Relaxed structures from a DFT study of the coincidence interface of Mo(110) with two sheets of graphene

They can include metastable forms and reference structures, such as a clean host or a free molecule. Learned potentials proposed many of the starting structures, and made any amorphous part.

A slab (C88Mo61), relaxed in r2SCAN+rVV10 with the first 44 atoms held:
149
Lattice="1.8149 10.2666 0 -9.9819 5.1333 0 0 0 24.5485" pbc="T T F"
C 0 0 18.561
C -1.952 2.022 18.561
C -0.577 2.333 18.561
C -4.303 2.722 18.561
C -2.929 3.033 18.561
C -6.655 3.422 18.561
C -5.28 3.733 18.561
C -0.179 3.656 18.561
C -7.631 4.433 18.561
C -2.53 4.356 18.561
C -1.155 4.667 18.561
C -4.881 5.056 18.561
C -3.506 5.367 18.561
C -7.232 5.756 18.561
C -0.756 5.989 18.561
C -5.857 6.067 18.561
C 0.619 6.3 18.561
C -9.583 6.456 18.561
C -3.107 6.689 18.561
C -8.208 6.767 18.561
C -1.732 7 18.561
C -5.458 7.389 18.561
C 1.017 7.622 18.561
C -4.084 7.7 18.561
C -7.81 8.089 18.561
C -1.334 8.322 18.561
C -6.435 8.4 18.561
C 0.041 8.633 18.561
C -3.685 9.022 18.561
C -8.786 9.1 18.561
C -2.31 9.333 18.561
C -6.036 9.722 18.561
C -4.661 10.033 18.561
C 0.44 9.955 18.561
C -8.387 10.422 18.561
C -7.012 10.733 18.561
C -1.911 10.655 18.561
C -0.536 10.967 18.561
C -4.262 11.355 18.561
C -2.887 11.667 18.561
C -6.613 12.055 18.561
C -5.238 12.367 18.561
C -7.59 13.067 18.561
C -7.191 14.389 18.561
Mo -1.008 1.061 6.526
Mo -4.62 3.608 6.512
Mo -1.908 3.616 6.519
Mo -8.272 6.192 6.509
Mo -5.562 6.196 6.513
Mo -2.82 6.175 6.506
Mo -0.098 6.164 6.523
Mo -9.174 8.742 6.524
Mo -3.722 8.747 6.497
Mo -0.988 8.723 6.517
Mo -6.458 8.772 6.506
Mo -7.37 11.346 6.511
Mo -4.63 11.318 6.494
Mo -1.905 11.305 6.511
Mo -8.263 13.907 6.513
Mo -5.542 13.891 6.499
Mo -9.174 4.892 8.646
Mo -6.451 4.904 8.618
Mo -3.719 4.9 8.626
Mo -4.636 7.467 8.622
Mo -1.9 7.47 8.633
Mo -5.555 10.035 8.612
Mo -2.807 10.033 8.617
Mo -6.458 12.596 8.624
Mo -3.725 12.602 8.62
Mo -2.801 2.343 8.658
Mo -0.102 2.331 8.657
Mo -1.002 4.905 8.657
Mo -7.38 7.463 8.65
Mo 0.814 7.467 8.669
Mo -8.278 10.03 8.662
Mo -0.085 10.038 8.66
Mo -4.634 3.617 10.842
Mo -5.541 6.185 10.82
Mo -6.447 8.766 10.848
Mo -3.727 8.75 10.823
Mo -4.646 11.322 10.831
Mo -1.895 11.306 10.847
Mo -0.992 1.051 10.906
Mo -1.911 3.603 10.902
Mo -0.096 6.142 10.943
Mo -8.268 6.21 10.872
Mo -2.81 6.159 10.88
Mo -0.976 8.726 10.863
Mo -9.175 8.751 10.925
Mo -7.374 11.321 10.862
Mo -8.262 13.892 10.901
Mo -5.577 13.9 10.868
Mo -2.8 10 12.927
Mo -3.731 12.606 12.95
Mo -2.851 2.285 13.042
Mo -6.455 4.936 12.967
Mo -3.77 4.869 13.02
Mo 0.769 7.392 13.042
Mo -7.309 7.469 12.996
Mo -4.647 7.494 13.001
Mo -1.936 7.473 12.997
Mo -8.198 9.995 13.039
Mo -5.562 10.113 12.982
Mo -6.432 12.684 13.038
Mo -0.133 9.985 13.069
C -0.335 0.399 14.949
C -7.97 4.828 14.999
C -8.946 5.84 14.962
C 1.075 9.337 15.047
C -1.309 1.41 15.077
C -8.566 7.157 15.144
C -7.925 13.439 15.075
C -6.558 13.759 15.107
C -0.908 2.739 15.2
C 0.45 3.033 15.238
C -3.244 3.442 15.209
C -5.622 4.131 15.213
C -6.604 5.125 15.21
C -6.211 6.466 15.185
C -0.691 7.697 15.227
C -3.049 8.392 15.168
C -2.652 9.737 15.22
C -1.265 10.038 15.244
C -3.637 10.729 15.183
C -0.86 11.378 15.227
C -3.227 12.07 15.244
C -5.591 12.753 15.239
C -4.204 13.057 15.247
C -3.652 2.108 15.259
C -1.867 3.738 15.312
C -4.236 4.443 15.266
C -3.835 5.761 15.267
C -2.454 6.054 15.252
C -4.824 6.766 15.255
C -2.066 7.394 15.264
C -7.195 7.46 15.291
C -4.432 8.089 15.258
C -6.803 8.792 15.34
C -0.285 9.048 15.252
C -5.423 9.091 15.269
C -5.025 10.421 15.266
C -6.007 11.422 15.303
C -1.477 5.055 15.381
C -0.127 5.357 15.42
C 0.28 6.696 15.365
C -9.145 9.488 15.395
C -7.773 9.798 15.449
C -7.373 11.12 15.447
C -8.34 12.133 15.361

A slab (C88Mo62), relaxed in r2SCAN+rVV10 with the first 44 atoms held:
150
Lattice="1.8149 10.2666 0 -9.9819 5.1333 0 0 0 24.5485" pbc="T T F"
C 0 0 18.561
C -0.976 1.011 18.561
C -3.327 1.711 18.561
C -0.577 2.333 18.561
C -2.929 3.033 18.561
C -1.554 3.344 18.561
C -5.28 3.733 18.561
C -3.905 4.044 18.561
C -7.631 4.433 18.561
C -6.256 4.744 18.561
C -1.155 4.667 18.561
C 0.22 4.978 18.561
C -8.607 5.444 18.561
C -3.506 5.367 18.561
C -2.131 5.678 18.561
C -5.857 6.067 18.561
C 0.619 6.3 18.561
C -4.482 6.378 18.561
C -8.208 6.767 18.561
C -1.732 7 18.561
C -6.833 7.078 18.561
C -0.357 7.311 18.561
C -4.084 7.7 18.561
C -9.184 7.778 18.561
C -2.709 8.011 18.561
C -6.435 8.4 18.561
C 0.041 8.633 18.561
C -5.06 8.711 18.561
C 1.416 8.944 18.561
C -8.786 9.1 18.561
C -2.31 9.333 18.561
C -7.411 9.411 18.561
C -0.935 9.644 18.561
C -4.661 10.033 18.561
C -3.286 10.344 18.561
C -7.012 10.733 18.561
C -5.637 11.044 18.561
C -0.536 10.967 18.561
C -7.988 11.744 18.561
C -2.887 11.667 18.561
C -5.238 12.367 18.561
C -3.864 12.678 18.561
C -7.59 13.067 18.561
C -6.215 13.378 18.561
Mo -2.336 1.888 6.489
Mo -5.981 4.481 6.487
Mo -3.24 4.461 6.479
Mo -0.518 4.454 6.489
Mo -9.594 7.011 6.494
Mo -4.152 7.032 6.485
Mo -1.422 7.022 6.495
Mo -6.885 7.052 6.491
Mo -7.79 9.613 6.498
Mo -5.062 9.603 6.483
Mo -2.345 9.598 6.485
Mo 0.38 9.587 6.487
Mo -8.69 12.163 6.497
Mo -5.977 12.166 6.496
Mo -3.263 12.177 6.494
Mo -6.884 14.715 6.499
Mo -0.52 0.612 8.623
Mo -4.166 3.184 8.603
Mo -1.419 3.18 8.612
Mo -7.792 5.742 8.64
Mo -5.071 5.746 8.602
Mo -2.328 5.741 8.608
Mo 0.394 5.756 8.638
Mo -8.684 8.325 8.637
Mo -5.976 8.314 8.611
Mo -3.253 8.318 8.605
Mo -0.524 8.316 8.62
Mo -6.877 10.874 8.634
Mo -4.158 10.88 8.61
Mo -1.424 10.877 8.607
Mo -7.795 13.449 8.634
Mo -5.084 13.444 8.632
Mo -2.346 1.884 10.824
Mo -5.971 4.48 10.847
Mo -3.246 4.464 10.819
Mo -6.886 7.032 10.843
Mo -4.171 7.04 10.829
Mo -1.418 7.033 10.84
Mo -2.34 9.596 10.837
Mo -3.251 12.167 10.813
Mo -0.503 4.44 10.861
Mo -9.593 7.008 10.866
Mo -7.784 9.595 10.892
Mo -5.102 9.607 10.867
Mo 0.402 9.58 10.869
Mo -8.683 12.15 10.877
Mo -5.985 12.194 10.852
Mo -6.881 14.728 10.92
Mo -2.343 5.738 12.94
Mo -3.238 8.322 12.946
Mo -0.56 0.645 13.044
Mo -1.441 3.143 12.986
Mo -4.163 3.186 12.981
Mo -7.768 5.733 13.014
Mo 0.353 5.695 13.038
Mo -5.075 5.812 12.987
Mo -8.712 8.227 13.048
Mo -0.508 8.264 13.043
Mo -4.201 10.927 12.97
Mo -1.466 10.854 12.987
Mo -5.016 13.447 12.992
Mo -5.969 8.396 13.073
C -7.987 11.614 14.908
C -6.616 11.924 14.931
C 1.016 7.496 15.034
C -8.392 10.292 15.029
C -5.638 10.912 14.978
C -7.408 9.259 15.068
C -6.044 9.577 15.093
C -6.235 13.238 15.146
C -3.921 3.912 15.241
C -2.536 4.215 15.155
C -2.14 5.557 15.22
C -0.752 5.856 15.233
C -3.128 6.548 15.192
C -0.349 7.195 15.212
C -2.718 7.887 15.242
C -1.326 8.189 15.246
C 1.425 8.819 15.17
C -3.691 8.876 15.238
C -0.923 9.523 15.199
C -3.294 10.217 15.203
C -1.907 10.526 15.249
C -4.275 11.208 15.209
C -3.881 12.551 15.179
C -7.197 14.244 15.249
C -1.945 1.887 15.299
C -4.312 2.589 15.254
C -1.55 3.218 15.286
C -0.174 3.524 15.255
C -4.91 4.914 15.307
C 0.23 4.87 15.254
C -4.512 6.239 15.29
C -5.492 7.246 15.344
C -5.077 8.571 15.25
C 0.457 9.822 15.276
C -1.507 11.851 15.25
C -4.863 13.544 15.293
C -0.964 0.88 15.382
C -6.283 4.61 15.367
C -8.615 5.303 15.396
C -9.582 6.318 15.399
C -9.18 7.66 15.399
C -7.82 7.958 15.384
C -7.253 5.618 15.473
C -6.854 6.944 15.486

A slab (C88Mo63), relaxed in r2SCAN+rVV10 with the first 44 atoms held:
151
Lattice="1.8149 10.2666 0 -9.9819 5.1333 0 0 0 24.5485" pbc="T T F"
C 0 0 18.561
C -1.952 2.022 18.561
C -0.577 2.333 18.561
C -4.303 2.722 18.561
C -2.929 3.033 18.561
C -6.655 3.422 18.561
C -5.28 3.733 18.561
C -0.179 3.656 18.561
C -7.631 4.433 18.561
C -2.53 4.356 18.561
C -1.155 4.667 18.561
C -4.881 5.056 18.561
C -3.506 5.367 18.561
C -7.232 5.756 18.561
C -0.756 5.989 18.561
C -5.857 6.067 18.561
C 0.619 6.3 18.561
C -9.583 6.456 18.561
C -3.107 6.689 18.561
C -8.208 6.767 18.561
C -1.732 7 18.561
C -5.458 7.389 18.561
C 1.017 7.622 18.561
C -4.084 7.7 18.561
C -7.81 8.089 18.561
C -1.334 8.322 18.561
C -6.435 8.4 18.561
C 0.041 8.633 18.561
C -3.685 9.022 18.561
C -8.786 9.1 18.561
C -2.31 9.333 18.561
C -6.036 9.722 18.561
C -4.661 10.033 18.561
C 0.44 9.955 18.561
C -8.387 10.422 18.561
C -7.012 10.733 18.561
C -1.911 10.655 18.561
C -0.536 10.967 18.561
C -4.262 11.355 18.561
C -2.887 11.667 18.561
C -6.613 12.055 18.561
C -5.238 12.367 18.561
C -7.59 13.067 18.561
C -7.191 14.389 18.561
Mo -3.589 1.877 6.435
Mo -0.878 1.912 6.448
Mo -7.234 4.467 6.438
Mo -4.489 4.451 6.448
Mo -8.139 7.042 6.445
Mo -5.406 7.024 6.446
Mo -2.687 7.021 6.444
Mo -9.045 9.603 6.448
Mo -6.328 9.595 6.446
Mo -3.597 9.586 6.441
Mo -0.869 9.575 6.441
Mo -7.242 12.171 6.442
Mo -4.509 12.161 6.436
Mo -8.135 14.743 6.438
Mo -1.775 4.463 6.452
Mo 0.028 7.02 6.451
Mo -5.404 3.174 8.553
Mo -2.675 3.183 8.585
Mo 0.033 3.182 8.591
Mo -9.051 5.749 8.567
Mo -3.589 5.738 8.578
Mo -0.876 5.745 8.601
Mo -6.322 5.752 8.562
Mo -7.235 8.314 8.57
Mo -4.496 8.305 8.562
Mo -1.78 8.307 8.576
Mo 0.928 8.301 8.584
Mo -8.141 10.877 8.578
Mo -5.419 10.878 8.556
Mo -2.682 10.873 8.553
Mo 0.037 10.875 8.584
Mo -6.332 13.454 8.559
Mo -3.616 1.874 10.797
Mo -0.885 1.894 10.825
Mo -7.219 4.469 10.774
Mo -4.5 4.459 10.781
Mo -5.403 7.025 10.786
Mo -2.641 7.016 10.843
Mo 0.037 7.042 10.838
Mo -8.163 7.051 10.821
Mo -9.077 9.608 10.845
Mo -6.329 9.593 10.78
Mo -3.575 9.579 10.792
Mo -0.863 9.595 10.797
Mo -7.246 12.173 10.8
Mo -4.512 12.159 10.765
Mo -8.119 14.752 10.82
Mo -1.77 4.432 10.857
Mo -2.765 3.1 12.935
Mo -6.313 5.776 12.931
Mo -4.498 8.286 12.924
Mo -7.197 8.351 12.945
Mo -2.692 10.828 12.942
Mo -5.412 10.868 12.891
Mo 0.023 10.875 12.941
Mo -5.436 3.175 12.951
Mo -3.589 5.691 12.952
Mo -9.023 5.762 12.951
Mo 0.973 8.408 12.984
Mo -8.108 10.924 12.973
Mo -6.294 13.448 12.959
Mo -1.755 8.265 13.083
Mo -0.038 3.17 13.205
C -2.186 5.552 14.892
C 0.586 6.181 14.917
C -1.192 4.537 14.996
C 0.17 4.845 15.01
C -1.771 6.889 15.012
C -0.408 7.208 14.996
C -3.941 3.912 15.134
C -4.685 9.919 15.134
C -5.281 12.253 15.102
C -5.323 3.61 15.209
C -7.699 4.323 15.195
C -6.31 4.616 15.155
C -3.543 5.257 15.165
C -5.911 5.944 15.198
C -4.522 6.247 15.177
C -6.903 6.943 15.188
C -4.124 7.589 15.193
C -2.738 7.895 15.204
C -6.488 8.28 15.201
C -5.097 8.58 15.196
C -8.845 8.966 15.206
C -7.46 9.273 15.18
C -7.063 10.615 15.172
C -5.674 10.915 15.162
C -8.039 11.604 15.174
C -3.892 12.55 15.181
C -7.643 12.953 15.165
C -6.267 13.255 15.22
C -2.962 2.916 15.275
C -1.589 3.226 15.257
C -0.003 8.505 15.344
C -3.304 10.224 15.29
C -2.907 11.545 15.311
C -8.676 5.326 15.391
C -8.273 6.644 15.4
C -9.243 7.657 15.435
C 1.36 8.811 15.362
C -2.327 9.213 15.361
C -1.539 11.846 15.381
C -1.025 0.887 15.534
C -0.626 2.222 15.461
C -0.969 9.51 15.515
C 1.757 10.149 15.47
C -0.572 10.839 15.524

A slab (C88Mo64), relaxed in r2SCAN+rVV10 with the first 44 atoms held:
152
Lattice="1.8149 10.2666 0 -9.9819 5.1333 0 0 0 24.5485" pbc="T T F"
C 0 0 18.561
C -1.952 2.022 18.561
C -0.577 2.333 18.561
C -4.303 2.722 18.561
C -2.929 3.033 18.561
C -6.655 3.422 18.561
C -5.28 3.733 18.561
C -0.179 3.656 18.561
C -7.631 4.433 18.561
C -2.53 4.356 18.561
C -1.155 4.667 18.561
C -4.881 5.056 18.561
C -3.506 5.367 18.561
C -7.232 5.756 18.561
C -0.756 5.989 18.561
C -5.857 6.067 18.561
C 0.619 6.3 18.561
C -9.583 6.456 18.561
C -3.107 6.689 18.561
C -8.208 6.767 18.561
C -1.732 7 18.561
C -5.458 7.389 18.561
C 1.017 7.622 18.561
C -4.084 7.7 18.561
C -7.81 8.089 18.561
C -1.334 8.322 18.561
C -6.435 8.4 18.561
C 0.041 8.633 18.561
C -3.685 9.022 18.561
C -8.786 9.1 18.561
C -2.31 9.333 18.561
C -6.036 9.722 18.561
C -4.661 10.033 18.561
C 0.44 9.955 18.561
C -8.387 10.422 18.561
C -7.012 10.733 18.561
C -1.911 10.655 18.561
C -0.536 10.967 18.561
C -4.262 11.355 18.561
C -2.887 11.667 18.561
C -6.613 12.055 18.561
C -5.238 12.367 18.561
C -7.59 13.067 18.561
C -7.191 14.389 18.561
Mo -0.086 0.348 6.349
Mo -7.336 5.471 6.35
Mo 0.823 5.477 6.347
Mo -2.788 8.031 6.348
Mo -0.08 8.042 6.346
Mo -6.438 10.614 6.344
Mo -3.693 10.596 6.345
Mo -0.98 10.606 6.348
Mo -7.349 13.182 6.345
Mo -4.604 13.166 6.346
Mo -3.698 2.903 6.352
Mo -0.986 2.91 6.351
Mo -4.609 5.47 6.354
Mo -1.886 5.47 6.351
Mo -8.25 8.042 6.352
Mo -5.523 8.04 6.35
Mo -1.891 1.625 8.494
Mo -5.512 4.185 8.471
Mo -2.795 4.188 8.494
Mo -0.084 4.188 8.49
Mo -0.986 6.749 8.491
Mo -9.158 6.759 8.48
Mo -6.431 6.757 8.47
Mo -3.703 6.751 8.48
Mo -7.348 9.329 8.469
Mo -4.612 9.317 8.464
Mo -1.886 9.311 8.485
Mo 0.825 9.331 8.487
Mo -8.254 11.899 8.475
Mo -5.52 11.889 8.454
Mo -2.787 11.879 8.477
Mo -6.431 14.461 8.464
Mo -0.081 0.345 10.721
Mo -3.679 2.899 10.73
Mo -0.989 2.908 10.747
Mo -7.34 5.476 10.697
Mo -4.599 5.475 10.72
Mo -1.895 5.475 10.741
Mo 0.807 5.479 10.728
Mo -8.27 8.042 10.715
Mo -5.527 8.037 10.696
Mo -2.807 8.029 10.718
Mo -0.082 8.043 10.742
Mo -6.433 10.607 10.678
Mo -3.709 10.595 10.685
Mo -0.972 10.595 10.746
Mo -7.332 13.179 10.684
Mo -4.606 13.174 10.679
Mo -5.513 4.149 12.831
Mo -6.441 6.768 12.83
Mo -7.342 9.354 12.839
Mo -5.523 11.907 12.837
Mo -1.929 1.549 12.949
Mo -0.063 4.263 12.928
Mo -3.717 6.71 12.925
Mo -9.15 6.805 12.918
Mo -0.981 6.799 12.905
Mo -4.62 9.299 12.872
Mo -1.938 9.302 12.888
Mo 0.859 9.288 12.888
Mo -2.824 11.84 12.85
Mo -8.206 11.905 12.867
Mo -6.422 14.497 12.865
Mo -2.828 4.135 12.951
C -6.476 8.453 15.046
C -7.075 10.789 15.022
C -3.91 12.721 15.016
C -5.326 3.797 15.105
C -7.699 4.479 15.114
C -6.309 4.786 15.084
C -8.685 5.481 15.149
C -5.897 6.125 15.116
C -6.878 7.112 15.116
C -5.088 8.758 15.142
C -7.464 9.449 15.101
C -4.698 10.082 15.124
C -3.315 10.379 15.102
C -5.685 11.089 15.078
C -2.926 11.723 15.115
C -5.295 12.412 15.089
C -7.669 13.123 15.135
C -6.285 13.418 15.079
C -3.365 1.765 15.189
C -3.937 4.098 15.201
C 0.55 6.348 15.24
C -4.507 6.427 15.216
C -8.272 6.816 15.154
C -4.106 7.754 15.248
C -8.849 9.149 15.174
C -8.06 11.79 15.158
C -0.073 0.053 15.321
C -2.965 3.103 15.3
C 0.16 5.007 15.323
C -3.527 5.429 15.308
C -9.25 7.81 15.254
C -0.02 8.685 15.348
C 1.342 8.997 15.292
C -2.344 9.376 15.281
C -0.984 9.693 15.32
C -0.587 11.03 15.327
C -1.038 1.063 15.394
C -0.635 2.388 15.437
C -0.415 7.349 15.381
C -2.741 8.049 15.389
C -1.602 3.389 15.484
C -1.203 4.717 15.512
C -2.17 5.716 15.542
C -1.776 7.043 15.484

A slab (C88Mo63), relaxed in r2SCAN+rVV10 with the first 44 atoms held:
151
Lattice="1.8149 10.2666 0 -9.9819 5.1333 0 0 0 24.5485" pbc="T T F"
C 0 0 18.561
C -1.952 2.022 18.561
C -0.577 2.333 18.561
C -4.303 2.722 18.561
C -2.929 3.033 18.561
C -6.655 3.422 18.561
C -5.28 3.733 18.561
C -0.179 3.656 18.561
C -7.631 4.433 18.561
C -2.53 4.356 18.561
C -1.155 4.667 18.561
C -4.881 5.056 18.561
C -3.506 5.367 18.561
C -7.232 5.756 18.561
C -0.756 5.989 18.561
C -5.857 6.067 18.561
C 0.619 6.3 18.561
C -9.583 6.456 18.561
C -3.107 6.689 18.561
C -8.208 6.767 18.561
C -1.732 7 18.561
C -5.458 7.389 18.561
C 1.017 7.622 18.561
C -4.084 7.7 18.561
C -7.81 8.089 18.561
C -1.334 8.322 18.561
C -6.435 8.4 18.561
C 0.041 8.633 18.561
C -3.685 9.022 18.561
C -8.786 9.1 18.561
C -2.31 9.333 18.561
C -6.036 9.722 18.561
C -4.661 10.033 18.561
C 0.44 9.955 18.561
C -8.387 10.422 18.561
C -7.012 10.733 18.561
C -1.911 10.655 18.561
C -0.536 10.967 18.561
C -4.262 11.355 18.561
C -2.887 11.667 18.561
C -6.613 12.055 18.561
C -5.238 12.367 18.561
C -7.59 13.067 18.561
C -7.191 14.389 18.561
Mo -0.664 1.665 6.434
Mo -7.002 4.212 6.435
Mo -4.29 4.23 6.444
Mo -1.575 4.23 6.437
Mo -7.916 6.789 6.438
Mo -5.198 6.78 6.441
Mo -2.486 6.787 6.445
Mo 0.227 6.8 6.44
Mo -6.105 9.342 6.438
Mo -3.384 9.338 6.44
Mo -8.838 9.36 6.439
Mo -0.672 9.374 6.428
Mo -7.01 11.917 6.43
Mo -4.294 11.907 6.43
Mo -1.578 11.942 6.434
Mo -7.921 14.49 6.428
Mo -8.824 5.506 8.549
Mo 1.142 8.077 8.546
Mo 0.236 10.645 8.546
Mo -2.481 2.945 8.57
Mo 0.235 2.946 8.555
Mo -5.19 2.95 8.577
Mo -6.102 5.508 8.571
Mo -3.385 5.507 8.595
Mo -0.673 5.513 8.571
Mo -7.008 8.071 8.563
Mo -4.294 8.069 8.584
Mo -1.587 8.068 8.579
Mo -7.922 10.633 8.555
Mo -5.193 10.635 8.56
Mo -2.483 10.643 8.577
Mo -6.097 13.198 8.551
Mo -0.687 1.674 10.786
Mo -6.998 4.212 10.793
Mo -4.299 4.209 10.833
Mo -1.62 4.236 10.837
Mo -7.915 6.792 10.774
Mo -5.166 6.777 10.838
Mo 0.237 6.794 10.776
Mo -6.081 9.334 10.814
Mo -8.841 9.36 10.779
Mo -3.377 9.359 10.817
Mo -0.646 9.378 10.791
Mo -7.025 11.917 10.768
Mo -4.311 11.9 10.813
Mo -1.584 11.924 10.791
Mo -7.917 14.493 10.759
Mo -2.492 6.82 10.851
Mo 0.238 2.966 12.918
Mo -8.831 5.519 12.886
Mo -0.673 5.562 12.948
Mo -7.045 8.035 12.937
Mo 1.174 8.077 12.945
Mo -1.497 8.155 12.929
Mo -7.932 10.61 12.924
Mo -5.22 10.625 12.945
Mo -2.47 10.647 12.935
Mo 0.245 10.69 12.936
Mo -5.235 2.847 12.976
Mo -6.133 5.463 12.965
Mo -6.135 13.206 12.954
Mo -2.508 2.987 13.082
Mo -4.224 8.085 13.199
C -4.849 5.091 14.912
C -2.077 5.72 14.885
C -3.856 4.065 14.992
C -2.493 4.383 15.004
C -4.434 6.427 15.007
C -3.072 6.735 14.991
C -9.561 6.487 15.127
C -0.322 7.36 15.131
C -7.936 11.79 15.145
C -7.149 14.419 15.098
C -1.526 3.377 15.199
C -6.602 3.453 15.16
C -0.14 3.683 15.185
C -6.206 4.802 15.169
C 0.259 5.025 15.173
C -8.571 5.49 15.157
C -7.183 5.791 15.166
C -0.72 6.015 15.16
C -6.786 7.132 15.176
C -5.401 7.439 15.2
C 1.059 7.662 15.204
C -9.149 7.826 15.19
C -7.758 8.125 15.193
C 1.443 8.99 15.173
C -7.343 9.463 15.178
C -8.334 10.462 15.19
C -6.547 12.083 15.189
C -6.164 13.418 15.215
C -0.96 1.049 15.286
C -4.26 2.767 15.337
C -2.674 8.045 15.254
C -1.302 8.355 15.27
C 0.459 9.994 15.306
C -1.936 2.06 15.359
C -5.003 8.749 15.427
C -0.909 9.692 15.376
C -5.972 9.762 15.389
C -5.57 11.08 15.383
C -3.809 12.728 15.355
C -3.295 1.762 15.508
C -3.638 9.049 15.458
C -3.239 10.384 15.529
C -1.877 10.699 15.518
C -4.205 11.389 15.464

A slab (C88Mo65), relaxed in r2SCAN+rVV10 with the first 44 atoms held:
153
Lattice="1.8149 10.2666 0 -9.9819 5.1333 0 0 0 24.5485" pbc="T T F"
C 0 0 18.561
C -1.952 2.022 18.561
C -0.577 2.333 18.561
C -4.303 2.722 18.561
C -2.929 3.033 18.561
C -6.655 3.422 18.561
C -5.28 3.733 18.561
C -0.179 3.656 18.561
C -7.631 4.433 18.561
C -2.53 4.356 18.561
C -1.155 4.667 18.561
C -4.881 5.056 18.561
C -3.506 5.367 18.561
C -7.232 5.756 18.561
C -0.756 5.989 18.561
C -5.857 6.067 18.561
C 0.619 6.3 18.561
C -9.583 6.456 18.561
C -3.107 6.689 18.561
C -8.208 6.767 18.561
C -1.732 7 18.561
C -5.458 7.389 18.561
C 1.017 7.622 18.561
C -4.084 7.7 18.561
C -7.81 8.089 18.561
C -1.334 8.322 18.561
C -6.435 8.4 18.561
C 0.041 8.633 18.561
C -3.685 9.022 18.561
C -8.786 9.1 18.561
C -2.31 9.333 18.561
C -6.036 9.722 18.561
C -4.661 10.033 18.561
C 0.44 9.955 18.561
C -8.387 10.422 18.561
C -7.012 10.733 18.561
C -1.911 10.655 18.561
C -0.536 10.967 18.561
C -4.262 11.355 18.561
C -2.887 11.667 18.561
C -6.613 12.055 18.561
C -5.238 12.367 18.561
C -7.59 13.067 18.561
C -7.191 14.389 18.561
Mo -1.918 2.019 4.947
Mo -8.265 4.589 4.944
Mo -5.553 4.582 4.944
Mo -2.828 4.579 4.948
Mo -0.103 4.585 4.95
Mo -6.462 7.146 4.946
Mo -3.75 7.137 4.942
Mo -9.18 7.153 4.947
Mo -1.917 9.718 4.949
Mo 0.807 9.725 4.948
Mo -8.254 12.3 4.942
Mo -5.542 12.292 4.945
Mo -2.823 12.284 4.946
Mo -1.01 7.151 4.956
Mo -7.363 9.727 4.951
Mo -4.641 9.71 4.95
Mo -0.102 0.733 7.086
Mo -3.735 3.302 7.086
Mo -1.01 3.303 7.078
Mo -7.362 5.866 7.084
Mo -4.64 5.872 7.08
Mo -1.922 5.872 7.079
Mo 0.802 5.863 7.09
Mo -8.268 8.432 7.082
Mo -5.547 8.435 7.086
Mo -2.825 8.439 7.088
Mo -0.1 8.43 7.079
Mo -6.458 11.002 7.086
Mo -3.737 11.003 7.08
Mo -1.013 11 7.077
Mo -7.364 13.564 7.08
Mo -4.643 13.57 7.083
Mo -1.918 2.017 9.294
Mo -8.271 4.587 9.328
Mo -5.548 4.581 9.329
Mo -2.825 4.595 9.319
Mo -0.088 4.606 9.301
Mo -6.454 7.15 9.325
Mo -3.74 7.143 9.327
Mo -9.17 7.154 9.319
Mo -1.011 7.15 9.326
Mo -7.359 9.714 9.326
Mo -4.646 9.721 9.325
Mo -1.935 9.694 9.296
Mo 0.803 9.705 9.317
Mo -8.264 12.291 9.327
Mo -5.551 12.285 9.324
Mo -2.835 12.281 9.317
Mo 0.802 5.856 11.439
Mo -2.828 8.441 11.436
Mo -1.036 10.966 11.436
Mo -0.098 0.727 11.543
Mo -3.733 3.302 11.543
Mo -0.993 3.325 11.451
Mo -7.373 5.866 11.477
Mo -4.643 5.858 11.475
Mo -1.944 5.883 11.474
Mo -8.248 8.414 11.471
Mo -5.546 8.432 11.467
Mo -0.079 8.415 11.473
Mo -6.459 10.999 11.466
Mo -3.76 11.019 11.469
Mo -7.36 13.573 11.474
Mo -4.627 13.567 11.475
Mo -1.912 1.987 13.269
C 0.622 6.202 15.124
C -1.732 6.903 15.112
C -0.359 7.208 15.102
C -4.085 7.603 15.128
C -2.712 7.909 15.107
C 0.042 8.535 15.137
C -5.063 8.608 15.13
C -2.311 9.235 15.149
C -4.661 9.937 15.144
C -7.01 10.637 15.135
C -7.987 11.641 15.124
C -1.15 4.582 15.248
C 0.221 4.878 15.204
C -3.508 5.273 15.224
C -2.132 5.578 15.184
C -5.857 5.97 15.236
C -4.486 6.276 15.183
C -6.834 6.975 15.235
C -6.434 8.302 15.175
C 1.418 8.84 15.183
C -8.78 9.005 15.238
C -7.412 9.308 15.173
C -0.94 9.533 15.183
C -3.292 10.241 15.181
C -5.639 10.943 15.152
C -5.238 12.27 15.206
C -7.586 12.969 15.159
C -6.216 13.275 15.214
C -0.971 0.902 15.313
C -2.935 2.943 15.331
C -1.551 3.251 15.339
C -5.282 3.639 15.289
C -3.915 3.952 15.291
C -7.629 4.335 15.269
C -6.258 4.643 15.276
C -8.605 5.339 15.292
C -8.203 6.669 15.294
C -9.174 7.678 15.31
C -0.539 10.862 15.286
C -2.897 11.568 15.257
C -1.525 11.873 15.321
C -3.869 12.575 15.263
C -8.157 15.293 15.269
C -0.565 2.239 15.362
